Relaxed structures from a DFT study of Rh(acac)(CO)2 adsorbed on Rh(111) precovered with 10.2 Si per nm²

They can include metastable forms and reference structures, such as a clean host or a free molecule. Learned potentials proposed many of the starting structures, and made any amorphous part.

A slab (C7H7O4Rh101Si16), relaxed in rev-vdW-DF2 with the first 50 atoms held:
135
Lattice="13.4753 0 0 -6.7377 11.67 0 0 0 27.5" pbc="T T F"
Rh 0 1.556 6
Rh 2.695 1.556 6
Rh 5.39 1.556 6
Rh 8.085 1.556 6
Rh 10.78 1.556 6
Rh -1.347 3.89 6
Rh 1.348 3.89 6
Rh 4.043 3.89 6
Rh 6.738 3.89 6
Rh 9.433 3.89 6
Rh -2.695 6.224 6
Rh 0 6.224 6
Rh 2.695 6.224 6
Rh 5.39 6.224 6
Rh 8.085 6.224 6
Rh -4.043 8.558 6
Rh -1.347 8.558 6
Rh 1.348 8.558 6
Rh 4.043 8.558 6
Rh 6.738 8.558 6
Rh -5.39 10.892 6
Rh -2.695 10.892 6
Rh 0 10.892 6
Rh 2.695 10.892 6
Rh 5.39 10.892 6
Rh 1.348 0.778 8.2
Rh 4.043 0.778 8.2
Rh 6.738 0.778 8.2
Rh 9.433 0.778 8.2
Rh 12.128 0.778 8.2
Rh 0 3.112 8.2
Rh 2.695 3.112 8.2
Rh 5.39 3.112 8.2
Rh 8.085 3.112 8.2
Rh 10.78 3.112 8.2
Rh -1.347 5.446 8.2
Rh 1.348 5.446 8.2
Rh 4.043 5.446 8.2
Rh 6.738 5.446 8.2
Rh 9.433 5.446 8.2
Rh -2.695 7.78 8.2
Rh 0 7.78 8.2
Rh 2.695 7.78 8.2
Rh 5.39 7.78 8.2
Rh 8.085 7.78 8.2
Rh -4.043 10.114 8.2
Rh -1.347 10.114 8.2
Rh 1.348 10.114 8.2
Rh 4.043 10.114 8.2
Rh 6.738 10.114 8.2
Rh 1.346 2.321 10.347
Rh 4.041 2.328 10.345
Rh 5.384 4.66 10.349
Rh 0.006 9.343 10.349
Rh 0 0.003 10.367
Rh 2.689 0 10.367
Rh 5.386 0.004 10.365
Rh 10.78 0.008 10.368
Rh 6.742 2.335 10.36
Rh 9.428 2.341 10.368
Rh 12.123 2.336 10.362
Rh -2.686 4.672 10.364
Rh -0.006 4.671 10.385
Rh 2.701 4.671 10.369
Rh 8.09 4.655 10.368
Rh -4.043 7.002 10.402
Rh -1.35 7.004 10.39
Rh 1.333 7.003 10.376
Rh 4.056 7.01 10.355
Rh 6.75 7.008 10.38
Rh -2.697 9.341 10.361
Rh 2.684 9.343 10.352
Rh 5.387 9.343 10.356
Rh -5.398 9.351 10.357
Rh 1.346 11.665 10.352
Rh 8.076 1.516 12.604
Rh -0.022 1.587 12.613
Rh 2.702 1.587 12.612
Rh 5.338 1.571 12.62
Rh -1.36 3.871 12.598
Rh 1.348 3.9 12.621
Rh 4.05 3.888 12.6
Rh 6.698 3.905 12.617
Rh 9.456 3.914 12.633
Rh 2.695 6.228 12.588
Rh 5.363 6.232 12.611
Rh -4.068 8.566 12.623
Rh -1.365 8.569 12.61
Rh 1.345 8.553 12.644
Rh 4.046 8.563 12.611
Rh -2.71 10.885 12.638
Rh 0.007 10.901 12.609
Rh 2.675 10.898 12.616
Rh 5.386 10.883 12.626
Rh 10.804 1.57 12.65
Rh 8.064 6.245 12.689
Rh -2.696 6.258 12.729
Rh 6.721 8.561 12.662
Rh -5.401 10.867 12.674
Rh 0.03 6.231 12.793
Si 6.7 2.281 14.361
Si 9.419 2.305 14.386
Si 1.342 2.393 14.437
Si 8.056 4.668 14.374
Si -1.421 5.279 14.373
Si 4.102 5.352 14.43
Si -0.039 9.344 14.446
Si 2.728 0.046 14.455
Si 13.419 0.041 14.451
Si 1.519 5.405 14.467
Si 5.279 7.783 14.478
Si 8.062 7.804 14.502
Si -2.699 7.936 14.472
Si 2.739 9.327 14.46
Si 4.02 11.645 14.485
Si -1.333 11.655 14.479
O -1.481 5.093 16.034
Rh 7.944 3.068 16.237
H -0.239 7.508 16.49
C 8.074 1.33 17.114
C 6.435 3.883 17.14
O 9.754 4.079 17.129
C -1.423 5.847 17.144
H 0.685 6.164 17.175
C -0.247 6.744 17.29
O 8.097 0.268 17.546
O 5.465 4.277 17.614
C 9.887 4.95 18.02
C -2.399 5.757 18.1
H -0.251 7.255 18.259
H 8.042 5.869 18.556
C 8.793 5.207 19.021
H -2.288 6.401 18.972
H 8.292 4.267 19.288
H 9.166 5.705 19.924

A slab (C7H7O4Rh101Si16), relaxed in rev-vdW-DF2 with the first 50 atoms held:
135
Lattice="13.4753 0 0 -6.7377 11.67 0 0 0 27.5" pbc="T T F"
Rh 0 1.556 6
Rh 2.695 1.556 6
Rh 5.39 1.556 6
Rh 8.085 1.556 6
Rh 10.78 1.556 6
Rh -1.347 3.89 6
Rh 1.348 3.89 6
Rh 4.043 3.89 6
Rh 6.738 3.89 6
Rh 9.433 3.89 6
Rh -2.695 6.224 6
Rh 0 6.224 6
Rh 2.695 6.224 6
Rh 5.39 6.224 6
Rh 8.085 6.224 6
Rh -4.043 8.558 6
Rh -1.347 8.558 6
Rh 1.348 8.558 6
Rh 4.043 8.558 6
Rh 6.738 8.558 6
Rh -5.39 10.892 6
Rh -2.695 10.892 6
Rh 0 10.892 6
Rh 2.695 10.892 6
Rh 5.39 10.892 6
Rh 1.348 0.778 8.2
Rh 4.043 0.778 8.2
Rh 6.738 0.778 8.2
Rh 9.433 0.778 8.2
Rh 12.128 0.778 8.2
Rh 0 3.112 8.2
Rh 2.695 3.112 8.2
Rh 5.39 3.112 8.2
Rh 8.085 3.112 8.2
Rh 10.78 3.112 8.2
Rh -1.347 5.446 8.2
Rh 1.348 5.446 8.2
Rh 4.043 5.446 8.2
Rh 6.738 5.446 8.2
Rh 9.433 5.446 8.2
Rh -2.695 7.78 8.2
Rh 0 7.78 8.2
Rh 2.695 7.78 8.2
Rh 5.39 7.78 8.2
Rh 8.085 7.78 8.2
Rh -4.043 10.114 8.2
Rh -1.347 10.114 8.2
Rh 1.348 10.114 8.2
Rh 4.043 10.114 8.2
Rh 6.738 10.114 8.2
Rh 1.346 2.321 10.347
Rh 4.041 2.328 10.345
Rh 5.384 4.66 10.349
Rh 0.006 9.343 10.349
Rh 0 0.003 10.367
Rh 2.689 0 10.367
Rh 5.386 0.004 10.365
Rh 10.78 0.008 10.368
Rh 6.742 2.335 10.36
Rh 9.428 2.341 10.368
Rh 12.123 2.336 10.362
Rh -2.686 4.672 10.364
Rh -0.006 4.671 10.385
Rh 2.701 4.671 10.369
Rh 8.091 4.655 10.368
Rh -4.043 7.002 10.402
Rh -1.35 7.004 10.389
Rh 1.333 7.003 10.376
Rh 4.056 7.01 10.355
Rh 6.75 7.008 10.38
Rh -2.697 9.341 10.361
Rh 2.684 9.343 10.352
Rh 5.387 9.343 10.356
Rh -5.399 9.351 10.356
Rh 1.346 11.664 10.352
Rh 8.075 1.516 12.604
Rh -0.022 1.587 12.613
Rh 2.702 1.587 12.612
Rh 5.338 1.571 12.621
Rh 10.804 1.57 12.65
Rh -1.36 3.871 12.598
Rh 1.348 3.9 12.622
Rh 4.05 3.888 12.6
Rh 6.698 3.905 12.618
Rh 9.456 3.913 12.633
Rh 2.695 6.228 12.588
Rh 5.363 6.232 12.611
Rh -4.068 8.566 12.623
Rh -1.365 8.569 12.61
Rh 1.345 8.553 12.645
Rh 4.046 8.563 12.611
Rh -2.71 10.885 12.637
Rh 0.006 10.901 12.61
Rh 2.675 10.898 12.616
Rh 5.386 10.883 12.626
Rh 8.064 6.245 12.69
Rh -2.696 6.258 12.728
Rh 6.721 8.56 12.662
Rh -5.401 10.867 12.674
Rh 0.031 6.231 12.793
Si 6.7 2.283 14.361
Si 9.418 2.302 14.385
Si 1.342 2.393 14.437
Si 8.059 4.666 14.375
Si -1.421 5.281 14.373
Si 4.102 5.352 14.431
Si -0.04 9.344 14.446
Si 2.728 0.046 14.455
Si 13.419 0.041 14.451
Si 1.519 5.406 14.467
Si 5.279 7.783 14.478
Si 8.062 7.805 14.502
Si -2.7 7.935 14.472
Si 2.739 9.327 14.46
Si 4.021 11.645 14.485
Si -1.334 11.655 14.479
O -1.484 5.092 16.033
Rh 7.947 3.063 16.237
H -0.259 7.512 16.501
C 8.066 1.324 17.114
C 6.446 3.891 17.142
O 9.763 4.062 17.125
C -1.42 5.834 17.151
H 0.686 6.171 17.162
C -0.25 6.74 17.293
O 8.082 0.261 17.545
O 5.482 4.298 17.617
C 9.909 4.907 18.04
C -2.384 5.723 18.118
H -0.249 7.242 18.268
H 8.069 5.795 18.648
H -2.265 6.352 18.998
C 8.834 5.122 19.072
H 8.345 4.17 19.316
H 9.223 5.591 19.984

A slab (C7H7O4Rh101Si16), relaxed in rev-vdW-DF2 with the first 50 atoms held:
135
Lattice="13.4753 0 0 -6.7377 11.67 0 0 0 27.5" pbc="T T F"
Rh 0 1.556 6
Rh 2.695 1.556 6
Rh 5.39 1.556 6
Rh 8.085 1.556 6
Rh 10.78 1.556 6
Rh -1.347 3.89 6
Rh 1.348 3.89 6
Rh 4.043 3.89 6
Rh 6.738 3.89 6
Rh 9.433 3.89 6
Rh -2.695 6.224 6
Rh 0 6.224 6
Rh 2.695 6.224 6
Rh 5.39 6.224 6
Rh 8.085 6.224 6
Rh -4.043 8.558 6
Rh -1.347 8.558 6
Rh 1.348 8.558 6
Rh 4.043 8.558 6
Rh 6.738 8.558 6
Rh -5.39 10.892 6
Rh -2.695 10.892 6
Rh 0 10.892 6
Rh 2.695 10.892 6
Rh 5.39 10.892 6
Rh 1.348 0.778 8.2
Rh 4.043 0.778 8.2
Rh 6.738 0.778 8.2
Rh 9.433 0.778 8.2
Rh 12.128 0.778 8.2
Rh 0 3.112 8.2
Rh 2.695 3.112 8.2
Rh 5.39 3.112 8.2
Rh 8.085 3.112 8.2
Rh 10.78 3.112 8.2
Rh -1.347 5.446 8.2
Rh 1.348 5.446 8.2
Rh 4.043 5.446 8.2
Rh 6.738 5.446 8.2
Rh 9.433 5.446 8.2
Rh -2.695 7.78 8.2
Rh 0 7.78 8.2
Rh 2.695 7.78 8.2
Rh 5.39 7.78 8.2
Rh 8.085 7.78 8.2
Rh -4.043 10.114 8.2
Rh -1.347 10.114 8.2
Rh 1.348 10.114 8.2
Rh 4.043 10.114 8.2
Rh 6.738 10.114 8.2
Rh 4.047 2.33 10.341
Rh 5.389 9.338 10.348
Rh 0.012 0.007 10.358
Rh 2.691 0.003 10.366
Rh 8.087 0.012 10.381
Rh 1.345 2.324 10.352
Rh 6.75 2.329 10.378
Rh 9.429 2.331 10.377
Rh 12.109 2.327 10.354
Rh 8.087 4.646 10.354
Rh -0.006 4.668 10.393
Rh 2.696 4.67 10.389
Rh 5.379 4.658 10.351
Rh 10.781 4.653 10.374
Rh -4.043 7.012 10.361
Rh -1.356 7.009 10.361
Rh 1.345 7.015 10.361
Rh 4.047 7.007 10.363
Rh 6.738 7.012 10.359
Rh -5.391 9.337 10.36
Rh -2.696 9.347 10.367
Rh 0.009 9.348 10.357
Rh 2.685 9.345 10.353
Rh -1.352 11.668 10.372
Rh 4.047 11.668 10.367
Rh -0.036 1.588 12.575
Rh 2.722 1.589 12.596
Rh 5.365 1.585 12.618
Rh -1.379 3.892 12.616
Rh 4.06 3.891 12.607
Rh 6.705 3.921 12.624
Rh -2.675 6.239 12.621
Rh -0.004 6.23 12.641
Rh 2.681 6.228 12.646
Rh 5.362 6.225 12.615
Rh 8.076 6.247 12.561
Rh -1.361 8.56 12.607
Rh 4.049 8.551 12.602
Rh -5.383 10.855 12.64
Rh 0.006 10.904 12.633
Rh 2.671 10.886 12.613
Rh 5.403 10.853 12.592
Rh 8.085 1.535 12.728
Rh 10.802 1.547 12.686
Rh 1.342 3.927 12.677
Rh 9.438 3.949 12.673
Rh -4.046 8.546 12.682
Rh 1.339 8.549 12.666
Rh 6.733 8.543 12.685
Rh -2.7 10.877 12.664
Si 1.319 2.364 14.335
Si 13.43 0.018 14.355
Si 2.708 0.054 14.395
Si 9.535 2.43 14.393
Si 8.014 4.829 14.416
Si 4.076 5.343 14.447
Si 4.078 11.544 14.445
Si 5.422 0.025 14.49
Si 6.655 2.37 14.459
Si -1.396 5.35 14.45
Si 1.332 5.501 14.493
Si 8.077 7.675 14.481
Si -2.594 7.785 14.483
Si 5.268 7.765 14.479
Si -0.071 9.329 14.465
Si 2.756 9.296 14.463
O 10.078 2.426 15.982
Rh 1.309 0.851 16.22
O -0.764 1.849 16.81
C 2.72 1.823 17.132
H 8.199 4.087 17.103
C 9.93 2.842 17.239
C -5.598 10.858 17.222
H 7.857 2.397 17.472
O 3.644 2.356 17.561
C 8.56 3.22 17.683
O -5.651 9.836 17.741
C -1.103 2.496 17.829
C 11.012 2.905 18.082
H 0.636 3.578 18.412
H 8.538 3.46 18.751
C -0.068 2.859 18.864
H 0.511 1.965 19.137
H 10.81 3.31 19.073
H -0.502 3.309 19.764

A slab (C7H7O4Rh101Si16), relaxed in rev-vdW-DF2 with the first 50 atoms held:
135
Lattice="13.4753 0 0 -6.7377 11.67 0 0 0 27.5" pbc="T T F"
Rh 0 1.556 6
Rh 2.695 1.556 6
Rh 5.39 1.556 6
Rh 8.085 1.556 6
Rh 10.78 1.556 6
Rh -1.347 3.89 6
Rh 1.348 3.89 6
Rh 4.043 3.89 6
Rh 6.738 3.89 6
Rh 9.433 3.89 6
Rh -2.695 6.224 6
Rh 0 6.224 6
Rh 2.695 6.224 6
Rh 5.39 6.224 6
Rh 8.085 6.224 6
Rh -4.043 8.558 6
Rh -1.347 8.558 6
Rh 1.348 8.558 6
Rh 4.043 8.558 6
Rh 6.738 8.558 6
Rh -5.39 10.892 6
Rh -2.695 10.892 6
Rh 0 10.892 6
Rh 2.695 10.892 6
Rh 5.39 10.892 6
Rh 1.348 0.778 8.2
Rh 4.043 0.778 8.2
Rh 6.738 0.778 8.2
Rh 9.433 0.778 8.2
Rh 12.128 0.778 8.2
Rh 0 3.112 8.2
Rh 2.695 3.112 8.2
Rh 5.39 3.112 8.2
Rh 8.085 3.112 8.2
Rh 10.78 3.112 8.2
Rh -1.347 5.446 8.2
Rh 1.348 5.446 8.2
Rh 4.043 5.446 8.2
Rh 6.738 5.446 8.2
Rh 9.433 5.446 8.2
Rh -2.695 7.78 8.2
Rh 0 7.78 8.2
Rh 2.695 7.78 8.2
Rh 5.39 7.78 8.2
Rh 8.085 7.78 8.2
Rh -4.043 10.114 8.2
Rh -1.347 10.114 8.2
Rh 1.348 10.114 8.2
Rh 4.043 10.114 8.2
Rh 6.738 10.114 8.2
Rh 4.047 2.333 10.337
Rh 8.079 4.653 10.345
Rh 0.004 9.349 10.346
Rh 0.002 0.002 10.383
Rh 2.692 0.005 10.354
Rh 5.389 0 10.365
Rh 1.339 2.321 10.357
Rh 6.746 2.331 10.366
Rh 9.428 2.328 10.367
Rh 12.112 2.32 10.355
Rh -2.687 4.656 10.356
Rh -0.001 4.667 10.389
Rh 2.696 4.669 10.392
Rh 5.386 4.657 10.361
Rh -4.045 7.01 10.362
Rh -1.356 7.007 10.36
Rh 1.347 7.006 10.35
Rh 4.048 7.01 10.365
Rh 6.738 7.017 10.365
Rh -2.697 9.343 10.358
Rh 2.684 9.347 10.356
Rh 8.08 9.335 10.356
Rh 5.385 9.362 10.389
Rh 1.358 11.668 10.382
Rh 4.044 11.668 10.393
Rh 8.073 1.537 12.635
Rh -0.033 1.589 12.602
Rh 2.731 1.59 12.587
Rh 5.366 1.583 12.611
Rh -1.377 3.895 12.601
Rh 4.063 3.891 12.603
Rh 9.43 3.945 12.601
Rh -2.678 6.228 12.622
Rh -0.004 6.221 12.638
Rh 5.366 6.229 12.617
Rh 8.078 6.24 12.587
Rh 1.318 8.53 12.6
Rh 4.05 8.546 12.592
Rh -1.366 8.552 12.602
Rh -5.341 10.853 12.605
Rh -2.683 10.868 12.63
Rh 0.001 10.9 12.63
Rh 10.779 1.61 12.68
Rh 1.343 3.924 12.69
Rh 6.712 3.922 12.666
Rh 2.682 6.225 12.656
Rh -4.04 8.54 12.673
Rh 6.74 8.545 12.693
Rh 2.648 10.864 12.704
Rh 5.403 10.873 12.769
Si 1.356 2.355 14.35
Si 10.697 0.031 14.379
Si 2.804 0.065 14.384
Si 9.41 2.486 14.437
Si 8.078 4.798 14.444
Si -1.395 5.337 14.448
Si 4.094 5.337 14.445
Si 2.662 9.142 14.438
Si -0.062 9.301 14.45
Si -6.608 11.651 14.363
Si 5.438 0.024 14.488
Si 6.701 2.323 14.452
Si 1.331 5.501 14.499
Si 8.096 7.689 14.487
Si -2.595 7.775 14.481
Si 5.27 7.779 14.479
O 4.12 11.648 16.046
Rh 1.448 0.819 16.233
H 8.181 0.357 16.359
O -0.651 1.641 16.878
C 10.181 0.462 17.106
C 8.766 0.017 17.232
C 2.806 1.868 17.153
H 1.981 10.585 17.227
C -5.352 10.824 17.238
O 3.693 2.453 17.589
O -5.332 9.803 17.762
C 10.826 1.219 18.046
C 12.207 1.644 17.964
H 8.298 0.409 18.142
H 10.266 1.473 18.945
H 0.226 2.784 19.001
C -0.576 2.071 19.232
H -0.119 1.183 19.703
H -1.275 2.507 19.958
